Relaxed structures from a DFT study of gaseous SiCl3(NiPr2); name: trichloro(diisopropylamino)silane

They can include metastable forms and fragments. An ion may have rearranged or come apart. Learned potentials proposed many of the starting structures.

The neutral form of SiCl3(NiPr2) (6 C, 3 Cl, 14 H, 1 N and 1 Si atoms, singlet), relaxed in ωB97X-D3(BJ):
25
pbc="F F F"
Si -1.268 1.772 -0.297
Cl -2.818 1.38 -1.552
Cl -0.238 3.354 -1.083
Cl -2.066 2.472 1.45
C -1.622 -1.64 -0.112
C -0.36 -0.912 -0.58
C -0.187 -0.94 -2.1
N -0.265 0.453 -0.031
C 0.863 0.736 0.884
C 2.214 0.605 0.178
C 0.777 -0.093 2.166
H -2.53 -1.172 -0.519
H -1.69 -1.624 0.986
H -1.605 -2.69 -0.445
H 0.496 -1.457 -0.154
H 0.747 -0.436 -2.39
H -1.021 -0.436 -2.609
H -0.148 -1.979 -2.463
H 0.763 1.794 1.182
H 3.031 0.896 0.857
H 2.405 -0.431 -0.145
H 2.248 1.256 -0.708
H 1.581 0.192 2.862
H 0.882 -1.171 1.961
H -0.19 0.072 2.665

The cation of SiCl3(NiPr2) (6 C, 3 Cl, 14 H, 1 N and 1 Si atoms, charge +1, doublet), relaxed in ωB97X-D3(BJ):
25
pbc="F F F"
Si -2.284 0.313 0.032
Cl -3.204 -1.182 -0.912
Cl -2.57 2.052 -0.909
Cl -2.775 0.361 1.97
C -0.02 -2.277 0.13
C 0.318 -0.939 -0.545
C 0.121 -0.95 -2.069
N -0.471 0.137 0.052
C 0.236 1.221 0.752
C 1.145 1.978 -0.228
C 0.988 0.659 1.967
H -1.046 -2.604 -0.082
H 0.124 -2.221 1.218
H 0.669 -3.037 -0.268
H 1.369 -0.702 -0.334
H 0.365 0.027 -2.509
H -0.901 -1.23 -2.356
H 0.809 -1.697 -2.491
H -0.536 1.916 1.114
H 1.575 2.835 0.309
H 1.975 1.355 -0.59
H 0.575 2.361 -1.086
H 1.421 1.508 2.516
H 1.81 -0.009 1.674
H 0.307 0.124 2.645

The anion of SiCl3(NiPr2) (6 C, 3 Cl, 14 H, 1 N and 1 Si atoms, charge -1, doublet), relaxed in ωB97X-D3(BJ):
25
pbc="F F F"
Si -1.753 1.456 -0.247
Cl -3.558 0.049 0.033
Cl -0.685 3.202 -1.284
Cl -2.009 2.47 1.607
C -0.86 -2.068 0.278
C -0.259 -0.937 -0.57
C -0.788 -0.979 -2.009
N -0.403 0.392 0.032
C 0.797 0.947 0.669
C 1.982 1.113 -0.294
C 1.202 0.164 1.924
H -1.953 -1.97 0.337
H -0.463 -2.04 1.304
H -0.613 -3.05 -0.162
H 0.824 -1.135 -0.635
H -0.309 -0.194 -2.615
H -1.876 -0.816 -2.032
H -0.581 -1.96 -2.47
H 0.524 1.959 1
H 2.794 1.674 0.199
H 2.402 0.144 -0.614
H 1.664 1.676 -1.183
H 2.034 0.669 2.443
H 1.537 -0.857 1.674
H 0.349 0.091 2.615
